Relaxed structures: Pbam Ru5Si3(010) on P4/mmm Sr2Nb5O9(001)

4 cells of Ru5Si3(010) on 5 of Sr2Nb5O9(001), with [001] along [100]; the film is strained by +3.1% and −1.1% in the plane and −0.7% along its normal. The learned potential PET-MAD placed the film on the substrate, for up to three pairs of terminations. DFT then relaxed up to 6 Å on each side of the interface, with the rest of the substrate held and the rest of the film rigid, and the same atoms of each slab alone.

The interface (25 Nb, 45 O, 60 Ru, 36 Si and 10 Sr atoms), relaxed in r2SCAN+rVV10:
176
Lattice="4.14 0 0 0 20.7001 0 0 0 38.4" pbc="T T F"
O 2.065 0.003 6.656
O 0.001 2.073 6.658
O 2.065 4.143 6.656
O 0.001 6.213 6.658
O 2.065 8.283 6.656
O 0.001 10.353 6.658
O 2.065 12.423 6.656
O 0.001 14.493 6.658
O 2.065 16.563 6.656
O 0.001 18.633 6.658
Nb 2.075 2.077 6.777
Nb 2.075 6.217 6.777
Nb 2.075 10.357 6.777
Nb 2.075 14.497 6.777
Nb 2.075 18.637 6.777
Nb 0.001 2.069 8.716
Nb 2.073 4.134 8.716
Nb 0.001 6.209 8.716
Nb 2.073 8.274 8.716
Nb 0.001 10.349 8.716
Nb 2.073 12.414 8.716
Nb 0.001 14.489 8.716
Nb 2.073 16.554 8.716
Nb 0.001 18.629 8.716
Nb 2.073 20.694 8.716
O 0.001 -0.001 8.839
O 0.001 4.139 8.839
O 0.001 8.279 8.839
O 0.001 12.419 8.839
O 0.001 16.559 8.839
Nb 2.072 2.071 10.756
Nb 2.072 6.21 10.756
Nb 2.072 10.351 10.756
Nb 2.072 14.491 10.756
Nb 2.072 18.631 10.756
O 2.07 0 10.906
O 0 2.07 10.906
O 2.07 4.14 10.906
O 0 6.21 10.906
O 2.07 8.28 10.906
O 0 10.35 10.906
O 2.07 12.42 10.906
O 0 14.49 10.906
O 2.07 16.56 10.906
O 0 18.63 10.906
Sr 0.001 8.273 12.633
Sr 0.001 0.03 12.683
Sr 0.002 4.079 12.725
Sr 0.002 12.488 12.68
Sr 0.001 16.557 12.673
O 2.072 2.006 12.825
O 2.072 10.143 12.82
O 2.072 14.569 12.804
O 2.072 18.655 12.835
O 2.072 6.396 12.87
O 2.072 12.388 14.439
O 2.072 4.198 14.522
O 0.002 10.346 14.744
Nb 2.072 10.363 14.709
O 0.002 14.523 14.726
O 0.003 2.108 14.761
Nb 2.073 2.13 14.802
O 0.003 6.239 14.84
Nb 2.073 6.214 14.779
Nb 2.072 14.499 14.761
O 2.072 16.542 14.831
O 0.002 18.669 14.763
Nb 2.072 18.665 14.793
O 2.073 0.051 14.909
O 2.073 8.284 15.03
Sr 0.002 12.513 16.468
Sr 0.003 8.361 16.643
O 2.071 14.05 16.611
Sr 0.003 16.695 16.562
Sr 0.004 20.676 16.627
O 2.073 2.474 16.671
Sr 0.003 4.16 16.72
O 2.072 10.712 16.676
O 2.072 18.556 16.694
O 2.073 5.843 16.808
Si 2.073 10.999 18.403
Si 2.074 6.177 18.54
Ru 2.074 2.613 18.819
Ru 2.071 13.496 18.8
Ru 2.074 18.556 18.785
Si 2.074 0.278 18.998
Ru 2.074 8.593 19.007
Si 2.074 16.02 18.984
Ru 0.003 11.237 19.527
Ru 0.004 6.593 19.612
Ru 0.004 16.768 19.828
Ru 0.004 1.001 19.938
Si 0.004 3.467 19.967
Si 0.004 19.131 19.989
Si 0.002 13.704 20.076
Si 0.004 8.837 20.234
Ru 2.074 4.738 20.6
Ru 2.075 15.063 21.045
Ru 2.074 9.981 21.139
Ru 2.074 20.166 21.121
Ru 2.074 12.466 21.333
Ru 2.074 2.121 21.402
Ru 2.074 7.312 21.406
Ru 2.074 17.643 21.448
Si 0.004 6.177 22.124
Si 0.004 11.424 22.235
Si 0.004 16.55 22.276
Si 0.004 1.09 22.353
Ru 0.004 3.794 22.405
Ru 0.004 14.124 22.49
Ru 0.004 19.332 22.527
Ru 0.004 8.999 22.588
Ru 2.074 5.508 23.546
Ru 2.074 0.361 23.648
Si 2.074 2.986 23.586
Si 2.074 8.068 23.619
Ru 2.074 10.726 23.645
Si 2.074 13.268 23.596
Ru 2.074 15.849 23.637
Si 2.074 18.429 23.638
Ru 0.004 2.084 24.664
Ru 0.004 7.259 24.664
Ru 0.004 12.434 24.664
Ru 0.004 17.609 24.664
Si 0.004 4.833 24.882
Si 0.004 10.008 24.882
Si 0.004 15.183 24.882
Si 0.004 20.358 24.882
Ru 2.073 3.757 25.793
Ru 2.073 8.932 25.793
Ru 2.073 14.107 25.793
Ru 2.073 19.282 25.793
Ru 2.076 1.17 26.24
Ru 2.076 6.345 26.24
Ru 2.076 11.52 26.24
Ru 2.076 16.695 26.24
Si 0.007 2.24 27.152
Si 0.007 7.416 27.152
Si 0.007 12.591 27.152
Si 0.007 17.766 27.152
Ru 0.004 4.663 27.318
Ru 0.004 9.839 27.318
Ru 0.004 15.014 27.318
Ru 0.004 20.189 27.318
Si 2.073 0.329 28.438
Si 2.073 5.504 28.438
Si 2.073 10.679 28.438
Si 2.073 15.854 28.438
Ru 2.074 2.967 28.516
Ru 2.074 8.142 28.516
Ru 2.074 13.317 28.516
Ru 2.074 18.492 28.516
Ru 0.003 1.229 29.454
Ru 0.003 6.404 29.454
Ru 0.003 11.579 29.454
Ru 0.003 16.754 29.454
Si 0.004 3.779 29.578
Si 0.004 8.954 29.578
Si 0.004 14.129 29.578
Si 0.004 19.304 29.578
Ru 2.072 4.835 30.724
Ru 2.072 10.01 30.724
Ru 2.072 15.185 30.724
Ru 2.072 20.36 30.724
Ru 2.074 2.134 31.118
Ru 2.074 7.309 31.118
Ru 2.074 12.484 31.118
Ru 2.074 17.659 31.118
Si 0 0.519 31.78
Ru 0.005 3.166 31.79
Si 0 5.694 31.78
Ru 0.005 8.341 31.79
Si 0 10.87 31.78
Ru 0.005 13.516 31.79
Si 0 16.045 31.78
Ru 0.005 18.691 31.79

The strained slab of Pbam Ru5Si3(010) alone (60 Ru and 36 Si atoms), relaxed in r2SCAN+rVV10:
96
Lattice="4.14 0 0 0 20.7001 0 0 0 26.88" pbc="T T F"
Si 2.077 0.458 6.939
Si 2.077 5.633 6.939
Si 2.077 10.808 6.939
Si 2.077 15.983 6.939
Ru 2.077 3.027 7.016
Ru 2.077 8.202 7.016
Ru 2.077 13.377 7.016
Ru 2.077 18.552 7.016
Ru 0.007 1.149 7.841
Ru 0.007 6.324 7.841
Ru 0.007 11.499 7.841
Ru 0.007 16.675 7.841
Si 0.007 3.542 8.192
Si 0.007 8.717 8.192
Si 0.007 13.892 8.192
Si 0.007 19.067 8.192
Ru 2.077 4.721 9.123
Ru 2.077 9.896 9.123
Ru 2.077 15.071 9.122
Ru 2.077 20.246 9.123
Ru 2.077 2.117 9.528
Ru 2.077 7.292 9.528
Ru 2.077 12.467 9.528
Ru 2.077 17.643 9.528
Si 0.007 1.008 10.331
Si 0.007 6.183 10.331
Si 0.007 11.357 10.331
Si 0.007 16.532 10.331
Ru 0.007 3.77 10.63
Ru 0.007 8.945 10.63
Ru 0.007 14.12 10.63
Ru 0.007 19.295 10.63
Ru 2.077 0.325 11.745
Si 2.077 2.907 11.734
Ru 2.077 5.5 11.745
Si 2.077 8.082 11.734
Ru 2.077 10.675 11.745
Si 2.077 13.257 11.734
Ru 2.077 15.85 11.745
Si 2.077 18.432 11.734
Ru 0.007 2.064 12.786
Ru 0.007 7.239 12.786
Ru 0.007 12.414 12.786
Ru 0.007 17.589 12.786
Si 0.007 4.813 13.004
Si 0.007 9.988 13.004
Si 0.007 15.163 13.004
Si 0.007 20.338 13.004
Ru 2.076 3.737 13.915
Ru 2.076 8.912 13.915
Ru 2.076 14.087 13.915
Ru 2.076 19.262 13.915
Ru 2.079 1.15 14.362
Ru 2.079 6.325 14.362
Ru 2.079 11.5 14.362
Ru 2.079 16.675 14.362
Si 0.01 2.22 15.274
Si 0.01 7.396 15.274
Si 0.01 12.571 15.274
Si 0.01 17.746 15.274
Ru 0.007 4.644 15.44
Ru 0.007 9.819 15.44
Ru 0.007 14.994 15.44
Ru 0.007 20.169 15.44
Si 2.076 0.309 16.56
Ru 2.077 2.947 16.638
Si 2.076 5.484 16.56
Ru 2.077 8.122 16.638
Si 2.076 10.659 16.56
Ru 2.077 13.297 16.638
Si 2.076 15.834 16.56
Ru 2.077 18.472 16.638
Ru 0.005 1.209 17.576
Ru 0.005 6.384 17.576
Ru 0.005 11.559 17.576
Ru 0.005 16.734 17.576
Si 0.007 3.759 17.699
Si 0.007 8.934 17.699
Si 0.007 14.109 17.699
Si 0.007 19.284 17.699
Ru 2.075 4.815 18.846
Ru 2.075 9.99 18.846
Ru 2.075 15.165 18.846
Ru 2.075 20.34 18.846
Ru 2.077 2.114 19.24
Ru 2.077 7.289 19.24
Ru 2.077 12.464 19.24
Ru 2.077 17.639 19.24
Si 0.003 0.5 19.902
Ru 0.008 3.146 19.912
Si 0.003 5.675 19.902
Ru 0.008 8.321 19.912
Si 0.003 10.85 19.902
Ru 0.008 13.496 19.912
Si 0.003 16.025 19.902
Ru 0.008 18.671 19.912

The interface (25 Nb, 45 O, 60 Ru, 36 Si and 10 Sr atoms), relaxed in r2SCAN+rVV10:
176
Lattice="4.14 0 0 0 20.7001 0 0 0 38.4" pbc="T T F"
O 2.045 2.054 6.655
O 2.045 6.194 6.655
O 2.045 10.334 6.655
O 2.045 14.474 6.655
O 2.045 18.614 6.655
Sr 0.017 0.004 6.992
Sr 0.017 4.144 6.992
Sr 0.017 8.284 6.992
Sr 0.017 12.424 6.992
Sr 0.017 16.564 6.992
Nb 2.071 2.069 8.605
O 4.137 2.071 8.602
O 2.075 4.136 8.602
Nb 2.071 6.209 8.605
O 4.137 6.211 8.602
O 2.075 8.276 8.602
Nb 2.071 10.349 8.605
O 4.137 10.351 8.602
O 2.075 12.416 8.602
Nb 2.071 14.489 8.605
O 4.137 14.491 8.602
O 2.075 16.556 8.602
Nb 2.071 18.629 8.605
O 4.137 18.631 8.602
O 2.075 20.696 8.602
O 2.061 2.064 10.559
O 2.061 6.204 10.559
O 2.061 10.344 10.559
O 2.061 14.484 10.559
O 2.061 18.624 10.559
Sr 0.005 0.003 10.787
Sr 0.005 4.143 10.787
Sr 0.005 8.284 10.787
Sr 0.005 12.424 10.787
Sr 0.005 16.564 10.787
O 4.138 2.057 12.483
O 2.068 4.132 12.5
O 4.137 6.199 12.51
O 2.068 8.268 12.508
O 4.137 10.333 12.49
O 2.068 12.399 12.471
O 4.138 14.482 12.511
O 2.068 16.56 12.467
O 4.138 18.62 12.453
O 2.069 20.692 12.456
Nb 2.067 2.062 12.685
Nb 2.067 6.201 12.706
Nb 2.067 10.337 12.683
Nb 2.067 14.479 12.686
Nb 2.067 18.623 12.661
Nb 4.138 2.046 14.635
Nb 2.068 12.411 14.643
O 4.138 12.415 14.622
Nb 2.068 16.566 14.642
O 4.138 16.556 14.645
Nb 4.138 18.629 14.63
Nb 2.068 20.658 14.63
O 4.138 20.679 14.634
Nb 2.068 4.11 14.692
O 4.138 4.118 14.71
Nb 4.138 6.195 14.66
Nb 2.068 8.296 14.701
O 4.138 8.274 14.712
Nb 4.138 10.335 14.651
Nb 4.138 14.486 14.651
O 2.068 16.598 16.648
O 4.138 18.556 16.649
O 2.068 20.661 16.604
O 4.138 1.881 16.666
O 2.068 4.055 16.684
O 4.138 6.223 16.704
O 2.068 8.273 16.695
O 4.137 10.545 16.682
O 2.068 12.425 16.66
Nb 2.067 14.532 16.735
O 4.138 14.408 16.805
Nb 2.067 1.942 17.135
Nb 2.068 6.217 17.11
Nb 2.066 10.418 17.17
Nb 2.067 18.604 17.232
Si 4.137 14.616 18.691
Ru 4.137 1.552 18.779
Ru 4.137 6.438 18.811
Ru 4.137 11.336 18.815
Ru 4.136 17.098 18.784
Si 4.137 8.864 18.901
Si 4.137 3.967 18.981
Si 4.137 19.619 18.963
Ru 2.067 15.032 19.592
Ru 2.067 20.31 19.695
Ru 2.067 4.683 19.785
Ru 2.067 9.732 19.765
Si 2.067 12.181 20.037
Si 2.066 17.419 20.02
Si 2.067 7.078 20.055
Si 2.067 1.943 20.159
Ru 4.137 13.32 20.699
Ru 4.137 8.148 21.049
Ru 4.136 18.593 21.014
Ru 4.137 3.05 21.066
Ru 4.137 15.944 21.302
Ru 4.137 0.481 21.386
Ru 4.137 5.615 21.441
Ru 4.137 10.733 21.387
Si 2.067 14.864 22.161
Si 2.067 20.037 22.205
Si 2.067 4.555 22.296
Si 2.067 9.729 22.33
Ru 2.067 12.447 22.449
Ru 2.067 7.284 22.523
Ru 2.067 17.616 22.483
Ru 2.067 2.134 22.564
Ru 4.137 14.178 23.531
Si 4.137 1.235 23.603
Ru 4.137 3.846 23.639
Si 4.137 6.412 23.624
Ru 4.137 9.01 23.633
Si 4.137 11.625 23.569
Si 4.137 16.747 23.556
Ru 4.137 19.36 23.616
Ru 2.067 0.394 24.65
Ru 2.067 5.569 24.65
Ru 2.067 10.744 24.65
Ru 2.067 15.919 24.65
Si 2.067 3.143 24.868
Si 2.067 8.318 24.868
Si 2.067 13.493 24.868
Si 2.067 18.668 24.868
Ru 4.136 2.067 25.779
Ru 4.136 7.242 25.779
Ru 4.136 12.418 25.779
Ru 4.136 17.593 25.779
Ru 4.139 4.655 26.226
Ru 4.139 9.83 26.226
Ru 4.139 15.006 26.226
Ru 4.139 20.18 26.226
Si 2.07 0.551 27.139
Si 2.07 5.726 27.139
Si 2.07 10.901 27.139
Si 2.07 16.076 27.139
Ru 2.067 2.974 27.304
Ru 2.067 8.149 27.304
Ru 2.067 13.324 27.304
Ru 2.067 18.499 27.304
Si 4.136 3.814 28.424
Si 4.136 8.989 28.424
Si 4.136 14.164 28.424
Si 4.136 19.34 28.424
Ru 4.137 1.277 28.503
Ru 4.137 6.452 28.503
Ru 4.137 11.627 28.503
Ru 4.137 16.802 28.503
Ru 2.065 4.714 29.44
Ru 2.065 9.889 29.44
Ru 2.065 15.065 29.44
Ru 2.065 20.239 29.44
Si 2.067 2.089 29.564
Si 2.067 7.264 29.564
Si 2.067 12.439 29.564
Si 2.067 17.614 29.564
Ru 4.135 3.145 30.71
Ru 4.135 8.32 30.71
Ru 4.135 13.495 30.71
Ru 4.135 18.67 30.71
Ru 4.137 0.444 31.104
Ru 4.137 5.619 31.104
Ru 4.137 10.794 31.104
Ru 4.137 15.969 31.104
Ru 2.067 1.476 31.776
Si 2.062 4.005 31.766
Ru 2.067 6.651 31.776
Si 2.062 9.18 31.766
Ru 2.067 11.826 31.776
Si 2.062 14.355 31.766
Ru 2.067 17.002 31.776
Si 2.062 19.53 31.766

The interface (25 Nb, 45 O, 60 Ru, 36 Si and 10 Sr atoms), relaxed in r2SCAN+rVV10:
176
Lattice="4.14 0 0 0 20.7001 0 0 0 38.4" pbc="T T F"
O 2.065 0.003 6.635
O 0.001 2.073 6.638
O 2.065 4.143 6.635
O 0.001 6.213 6.638
O 2.065 8.283 6.635
O 0.001 10.353 6.638
O 2.065 12.423 6.635
O 0.001 14.493 6.638
O 2.065 16.563 6.635
O 0.001 18.633 6.638
Nb 2.075 2.077 6.756
Nb 2.075 6.217 6.756
Nb 2.075 10.357 6.756
Nb 2.075 14.497 6.756
Nb 2.075 18.637 6.756
Nb 0.001 2.069 8.695
Nb 2.073 4.134 8.696
Nb 0.001 6.209 8.695
Nb 2.073 8.274 8.696
Nb 0.001 10.349 8.695
Nb 2.073 12.414 8.696
Nb 0.001 14.489 8.695
Nb 2.073 16.554 8.696
Nb 0.001 18.629 8.695
Nb 2.073 20.694 8.696
O 0.001 -0.001 8.819
O 0.001 4.139 8.819
O 0.001 8.279 8.819
O 0.001 12.419 8.819
O 0.001 16.559 8.819
Nb 2.072 2.071 10.736
Nb 2.072 6.21 10.736
Nb 2.072 10.351 10.736
Nb 2.072 14.491 10.736
Nb 2.072 18.631 10.736
O 2.07 0 10.885
O 0 2.07 10.885
O 2.07 4.14 10.885
O 0 6.21 10.885
O 2.07 8.28 10.885
O 0 10.35 10.885
O 2.07 12.42 10.885
O 0 14.49 10.885
O 2.07 16.56 10.885
O 0 18.63 10.885
Sr 0.002 0.047 12.641
Sr 0.001 4.134 12.626
Sr 0.001 8.302 12.636
Sr 0.002 16.551 12.601
Sr 0.002 12.389 12.665
O 2.072 2.158 12.799
O 2.072 6.218 12.821
O 2.072 10.277 12.787
O 2.072 18.45 12.823
O 2.072 14.688 12.854
O 2.073 12.476 14.443
O 2.073 20.671 14.464
O 0.003 2.092 14.731
Nb 2.073 2.073 14.749
O 0.003 10.369 14.722
Nb 2.073 10.39 14.73
Nb 2.073 18.641 14.722
O 0.003 6.229 14.76
Nb 2.073 6.234 14.769
O 2.073 8.336 14.847
O 0.003 14.514 14.821
Nb 2.073 14.489 14.765
O 0.003 18.633 14.76
O 2.074 4.129 14.865
O 2.074 16.562 15.002
Sr 0.004 0.037 16.402
Sr 0.004 4.194 16.545
Sr 0.004 12.394 16.537
O 2.073 1.632 16.62
Sr 0.004 8.198 16.587
O 2.073 10.831 16.594
Sr 0.004 16.683 16.556
O 2.072 6.265 16.691
O 2.074 18.95 16.744
O 2.074 14.066 16.797
Si 2.074 13.951 18.59
Si 2.074 18.993 18.553
Ru 2.075 5.977 18.734
Ru 2.075 10.942 18.678
Ru 2.075 0.938 18.753
Ru 2.075 16.441 18.929
Si 2.075 3.498 18.994
Si 2.075 8.551 19.028
Ru 0.005 20.533 19.514
Ru 0.005 15.356 19.553
Ru 0.005 5.028 19.682
Ru 0.005 10.19 19.656
Ru 0.005 12.899 19.732
Ru 0.005 18.096 19.802
Ru 0.005 2.538 19.917
Ru 0.005 7.682 19.94
Si 2.075 11.924 20.929
Si 2.075 1.508 21.039
Si 2.075 6.687 21.069
Ru 2.075 14.503 21.12
Si 2.075 17.136 21.09
Ru 2.075 19.707 21.114
Ru 2.075 4.19 21.242
Ru 2.075 9.364 21.232
Ru 0.005 0.685 22.101
Ru 0.005 11.113 22.072
Si 0.005 13.616 22.121
Ru 0.005 16.237 22.096
Si 0.005 18.787 22.134
Si 0.005 3.203 22.208
Ru 0.005 5.889 22.155
Si 0.005 8.418 22.21
Ru 2.075 2.389 23.302
Ru 2.075 7.617 23.317
Ru 2.075 12.803 23.269
Ru 2.075 17.969 23.295
Si 2.074 15.515 23.49
Si 2.074 20.656 23.484
Si 2.074 5.218 23.571
Si 2.074 10.418 23.553
Ru 0.004 4.097 24.377
Ru 0.004 9.272 24.377
Ru 0.004 14.447 24.377
Ru 0.004 19.622 24.377
Ru 0.007 1.51 24.823
Ru 0.007 6.685 24.823
Ru 0.007 11.86 24.823
Ru 0.007 17.035 24.823
Si 2.077 2.58 25.736
Si 2.077 7.755 25.736
Si 2.077 12.93 25.736
Si 2.077 18.105 25.736
Ru 2.075 5.01 25.954
Ru 2.075 10.185 25.954
Ru 2.075 15.36 25.954
Ru 2.075 20.535 25.954
Si 0.003 0.696 27.005
Ru 0.004 3.293 27.007
Si 0.003 5.871 27.005
Ru 0.004 8.469 27.007
Si 0.003 11.046 27.005
Ru 0.004 13.644 27.007
Si 0.003 16.221 27.005
Ru 0.004 18.819 27.007
Ru 2.074 1.554 28.078
Ru 2.074 6.729 28.078
Ru 2.074 11.904 28.078
Ru 2.074 17.079 28.078
Si 2.075 3.965 28.389
Si 2.075 9.14 28.389
Si 2.075 14.315 28.389
Si 2.075 19.49 28.389
Ru 0.005 5.087 29.201
Ru 0.005 10.262 29.201
Ru 0.005 15.437 29.201
Ru 0.005 20.612 29.201
Ru 0.004 2.511 29.601
Ru 0.004 7.687 29.601
Ru 0.004 12.862 29.601
Ru 0.004 18.037 29.601
Si 2.075 1.323 30.509
Si 2.075 6.498 30.509
Si 2.075 11.673 30.509
Si 2.075 16.848 30.509
Ru 2.075 4.084 30.863
Ru 2.075 9.259 30.863
Ru 2.075 14.434 30.863
Ru 2.075 19.609 30.863
Ru 0.003 0.843 31.734
Ru 0.003 6.018 31.734
Ru 0.003 11.193 31.734
Ru 0.003 16.368 31.734
Si 0.003 3.418 31.774
Si 0.003 8.593 31.774
Si 0.003 13.768 31.774
Si 0.003 18.943 31.774

The strained slab of Pbam Ru5Si3(010) alone (60 Ru and 36 Si atoms), relaxed in r2SCAN+rVV10:
96
Lattice="4.14 0 0 0 20.7001 0 0 0 26.88" pbc="T T F"
Ru 2.082 0.981 6.931
Ru 2.082 6.156 6.93
Ru 2.082 11.331 6.931
Ru 2.082 16.506 6.93
Si 2.082 3.555 6.962
Si 2.082 8.73 6.961
Si 2.082 13.905 6.962
Si 2.082 19.08 6.962
Ru 0.012 5.057 7.72
Ru 0.012 10.232 7.72
Ru 0.012 15.407 7.72
Ru 0.012 20.582 7.72
Ru 0.012 2.572 8.024
Ru 0.012 7.748 8.024
Ru 0.012 12.922 8.024
Ru 0.012 18.098 8.024
Si 2.082 1.572 9.163
Si 2.082 6.747 9.163
Si 2.082 11.922 9.163
Si 2.082 17.097 9.163
Ru 2.082 4.213 9.3
Ru 2.082 9.388 9.3
Ru 2.082 14.563 9.3
Ru 2.082 19.738 9.3
Ru 0.012 0.734 10.248
Ru 0.012 5.909 10.248
Ru 0.012 11.084 10.248
Ru 0.012 16.259 10.248
Si 0.012 3.284 10.295
Si 0.012 8.459 10.295
Si 0.012 13.634 10.295
Si 0.012 18.809 10.295
Ru 2.082 2.477 11.417
Ru 2.082 7.652 11.417
Ru 2.082 12.827 11.417
Ru 2.082 18.002 11.417
Si 2.081 0.062 11.668
Si 2.081 5.237 11.668
Si 2.081 10.412 11.668
Si 2.081 15.588 11.668
Ru 0.011 4.13 12.508
Ru 0.011 9.305 12.508
Ru 0.011 14.48 12.508
Ru 0.011 19.655 12.508
Ru 0.014 1.543 12.955
Ru 0.014 6.718 12.955
Ru 0.014 11.893 12.955
Ru 0.014 17.068 12.955
Si 2.084 2.613 13.868
Si 2.084 7.788 13.868
Si 2.084 12.963 13.868
Si 2.084 18.139 13.868
Ru 2.082 5.043 14.086
Ru 2.082 10.219 14.086
Ru 2.082 15.394 14.086
Ru 2.082 20.569 14.086
Si 0.01 0.729 15.137
Ru 0.011 3.327 15.139
Si 0.01 5.904 15.137
Ru 0.011 8.502 15.139
Si 0.01 11.079 15.137
Ru 0.011 13.677 15.139
Si 0.01 16.254 15.137
Ru 0.011 18.852 15.139
Ru 2.081 1.587 16.21
Ru 2.081 6.762 16.21
Ru 2.081 11.937 16.21
Ru 2.081 17.112 16.21
Si 2.082 3.998 16.521
Si 2.082 9.174 16.521
Si 2.082 14.349 16.521
Si 2.082 19.524 16.521
Ru 0.012 5.12 17.333
Ru 0.012 10.295 17.333
Ru 0.012 15.47 17.333
Ru 0.012 20.645 17.333
Ru 0.011 2.545 17.733
Ru 0.011 7.72 17.733
Ru 0.011 12.895 17.733
Ru 0.011 18.07 17.733
Si 2.082 1.356 18.64
Si 2.082 6.531 18.64
Si 2.082 11.706 18.64
Si 2.082 16.881 18.64
Ru 2.081 4.118 18.995
Ru 2.081 9.293 18.995
Ru 2.081 14.468 18.995
Ru 2.081 19.643 18.995
Ru 0.01 0.876 19.866
Si 0.01 3.451 19.906
Ru 0.01 6.051 19.866
Si 0.01 8.626 19.906
Ru 0.01 11.226 19.866
Si 0.01 13.801 19.906
Ru 0.01 16.401 19.866
Si 0.01 18.976 19.906
